Relaxed structures: I4/mcm Ta5Si3(101) on Cmcm CrB(021)

2 cells of Ta5Si3(101) on 8 of CrB(021), with [010] along [01-2]; the film is strained by +4.1% and −2.3% in the plane and −0.7% along its normal. The learned potential PET-MAD placed the film on the substrate, for up to three pairs of terminations. DFT then relaxed up to 6 Å on each side of the interface, with the rest of the substrate held and the rest of the film rigid, and the same atoms of each slab alone.

The interface (B80Cr80Si36Ta60), relaxed in r2SCAN+rVV10:
256
Lattice="0 9.7106 0 -11.6187 0 0 0 0 38.4" pbc="T T F"
Cr -10.168 2.288 7.451
Cr -7.263 2.288 7.451
Cr -4.359 2.288 7.451
Cr -1.454 2.288 7.451
Cr -8.716 7.144 7.451
Cr -5.811 7.144 7.451
Cr -2.906 7.144 7.451
Cr -0.002 7.144 7.451
Cr -8.713 0.348 7.668
Cr -5.808 0.348 7.668
Cr -2.904 0.348 7.668
Cr 0.001 0.348 7.668
Cr -10.165 5.203 7.668
Cr -7.261 5.203 7.668
Cr -4.356 5.203 7.668
Cr -1.451 5.203 7.668
B -8.714 3.749 8.14
B -5.809 3.749 8.14
B -2.905 3.749 8.14
B 0 3.749 8.14
B -10.166 8.604 8.14
B -7.262 8.604 8.14
B -4.357 8.604 8.14
B -1.452 8.604 8.14
B -8.715 2.134 8.888
B -5.81 2.134 8.888
B -2.906 2.134 8.888
B -0.001 2.134 8.888
B -10.167 6.989 8.888
B -7.263 6.989 8.888
B -4.358 6.989 8.888
B -1.453 6.989 8.888
Cr -10.166 0.699 9.629
Cr -7.261 0.699 9.629
Cr -4.357 0.699 9.629
Cr -1.452 0.699 9.629
Cr -8.714 5.555 9.629
Cr -5.809 5.555 9.629
Cr -2.904 5.555 9.629
Cr 0 5.555 9.629
Cr -10.166 3.411 9.838
Cr -7.261 3.411 9.838
Cr -4.357 3.411 9.838
Cr -1.452 3.411 9.838
Cr -8.714 8.267 9.838
Cr -5.809 8.267 9.838
Cr -2.905 8.267 9.838
Cr 0 8.267 9.838
B -8.715 2.06 10.644
B -5.81 2.06 10.644
B -2.905 2.06 10.644
B -0.001 2.06 10.644
B -10.167 6.915 10.644
B -7.262 6.915 10.644
B -4.358 6.915 10.644
B -1.453 6.915 10.644
B -8.714 0.36 11.189
B -5.81 0.36 11.189
B -2.905 0.36 11.189
B 0 0.36 11.189
B -10.167 5.215 11.189
B -7.262 5.215 11.189
B -4.357 5.215 11.189
B -1.453 5.215 11.189
Cr -8.714 3.849 11.971
Cr -5.809 3.849 11.971
Cr -2.905 3.849 11.971
Cr 0 3.849 11.971
Cr -10.166 8.704 11.971
Cr -7.262 8.704 11.971
Cr -4.357 8.704 11.971
Cr -1.452 8.704 11.971
Cr -10.166 1.679 12.163
Cr -7.262 1.679 12.163
Cr -4.357 1.679 12.163
Cr -1.452 1.679 12.163
Cr -8.714 6.534 12.163
Cr -5.809 6.534 12.163
Cr -2.905 6.534 12.163
Cr 0 6.534 12.163
B -8.714 0.311 12.952
B -5.809 0.311 12.952
B -2.905 0.311 12.952
B 0 0.311 12.952
B -10.166 5.167 12.952
B -7.262 5.167 12.952
B -4.357 5.167 12.952
B -1.452 5.167 12.952
B -10.177 3.486 13.532
B -7.278 3.485 13.503
B -4.353 3.488 13.495
B -1.443 3.488 13.526
B -11.61 8.342 13.537
B -8.727 8.337 13.514
B -5.808 8.336 13.478
B -2.884 8.337 13.509
Cr -8.728 2.109 14.307
Cr -5.824 2.136 14.274
Cr -2.899 2.124 14.292
Cr -0.007 2.11 14.345
Cr -10.164 6.967 14.339
Cr -7.265 6.972 14.275
Cr -4.333 6.977 14.28
Cr -1.435 6.966 14.329
Cr -4.353 9.661 14.444
Cr -8.718 4.798 14.493
Cr -5.815 4.805 14.457
Cr -2.909 4.821 14.482
Cr -0.008 4.804 14.517
Cr -10.154 9.664 14.499
Cr -7.277 9.657 14.459
Cr -1.444 9.657 14.503
B -5.801 8.294 15.216
B -10.168 3.43 15.318
B -7.281 3.439 15.269
B -1.478 3.446 15.312
B -4.364 3.454 15.252
B -11.59 8.29 15.337
B -8.715 8.29 15.294
B -2.875 8.304 15.284
B -7.288 1.79 15.841
B -4.372 1.789 15.779
B -8.678 6.607 15.841
B -5.801 6.646 15.785
B -10.158 1.755 15.877
B -1.474 1.778 15.872
B -11.599 6.628 15.914
B -2.895 6.671 15.891
Cr -5.851 0.467 16.375
Cr -2.941 0.427 16.549
Cr -4.374 5.306 16.493
Cr -0.003 0.423 16.613
Cr -7.175 5.239 16.585
Cr -1.461 5.282 16.638
Cr -8.661 0.386 16.665
Cr -10.165 5.247 16.653
Cr -7.214 7.981 16.749
Cr -4.375 8.013 16.735
Cr -8.684 3.009 16.843
Cr -2.988 3.066 16.827
Cr -5.832 3.158 16.776
Cr -0.035 3.095 16.858
Cr -10.108 7.907 16.912
Cr -1.422 7.954 16.852
B -4.52 1.619 17.493
B -5.795 6.551 17.5
B -10.224 1.641 17.641
B -8.5 6.536 17.581
B -7.139 1.685 17.711
B -1.49 1.688 17.681
B -2.985 6.653 17.726
B -11.617 6.515 17.751
B -8.653 4.697 17.975
B -3.095 4.88 17.957
B -1.496 9.708 18.045
B -4.922 0.026 18.095
B -6.741 9.581 18.092
B -0.082 4.862 18.237
B -10.098 9.709 18.239
B -5.703 5.133 18.403
Si -4.522 3.308 18.939
Si -11.204 8.163 19.119
Ta -3.298 1 19.248
Si -8.705 1.348 19.173
Ta -1.797 3.59 19.191
Ta -8.346 8.45 19.226
Ta -10.373 3.317 19.257
Ta -7.228 3.596 19.289
Ta -9.784 6.012 19.269
Ta -5.004 7.76 19.271
Si -3.015 5.904 19.703
Ta -2.07 8.289 19.693
Si -0.863 1.187 19.793
Si -7.305 6.215 20.078
Ta -6.258 0.814 20.162
Ta -0.587 5.804 20.443
Ta -5.093 5.103 20.978
Ta -10.621 0.223 21.062
Si -4.194 9.434 21.444
Ta -3.802 2.392 21.583
Ta -0.373 2.975 21.625
Si -10.109 4.695 21.612
Ta -6.25 7.882 21.645
Ta -8.909 2.352 21.748
Si -6.364 2.979 21.701
Ta -9.52 7.262 21.733
Si -0.52 7.92 21.81
Si -8.238 9.534 21.945
Si -2.529 4.573 22.016
Ta -3.197 7.071 22.02
Ta -1.816 0.349 22.418
Ta -7.649 5.168 22.501
Ta -6.205 0.891 23.217
Ta -0.446 5.732 23.299
Si -11.23 1.403 23.61
Si -5.447 6.266 23.61
Ta -4.93 3.734 23.838
Ta -1.693 2.999 23.93
Ta -7.517 7.884 23.936
Ta -10.768 8.604 23.932
Si -7.543 3.012 23.956
Si -1.729 7.92 23.978
Ta -10.166 3.737 24.104
Ta -4.357 8.592 24.104
Si -3.832 1.41 24.343
Si -9.641 6.266 24.343
Ta -8.86 0.885 24.739
Ta -3.05 5.741 24.739
Ta -1.624 0.304 25.454
Ta -7.434 5.16 25.454
Si -0.843 4.632 25.856
Si -6.652 9.488 25.856
Ta -6.128 2.306 26.087
Ta -0.318 7.161 26.087
Si -8.749 3.02 26.221
Ta -2.939 3.037 26.22
Ta -8.748 7.892 26.22
Si -2.94 7.875 26.221
Ta -11.365 2.305 26.35
Ta -5.555 7.16 26.35
Si -5.038 4.629 26.626
Si -10.847 9.484 26.626
Ta -4.239 0.335 26.941
Ta -10.048 5.19 26.941
Ta -8.659 0.901 27.732
Ta -2.849 5.756 27.732
Si -2.032 1.453 28.059
Si -7.841 6.309 28.059
Ta -7.314 3.795 28.243
Ta -1.505 8.65 28.243
Si -9.968 3.064 28.425
Si -4.158 7.919 28.425
Ta -0.888 3.773 28.548
Ta -6.698 8.628 28.548
Ta -4.144 3.043 28.559
Ta -9.954 7.898 28.559
Si -6.224 1.471 28.75
Si -0.414 6.326 28.75
Ta -11.266 0.917 29.3
Ta -5.457 5.772 29.3
Ta -4.01 0.357 29.893
Ta -9.82 5.212 29.893
Ta -8.462 2.354 30.366
Ta -2.652 7.209 30.366
Ta -2.049 2.424 30.616
Si -3.411 4.671 30.582
Ta -7.859 7.28 30.616
Si -9.22 9.527 30.582
Ta -5.529 2.879 30.81
Si -11.05 3.021 30.836
Ta -11.338 7.734 30.81
Si -5.241 7.877 30.836
Si -7.394 4.688 30.869
Si -1.585 9.543 30.869
Ta -6.694 0.256 31.035
Ta -0.885 5.112 31.035
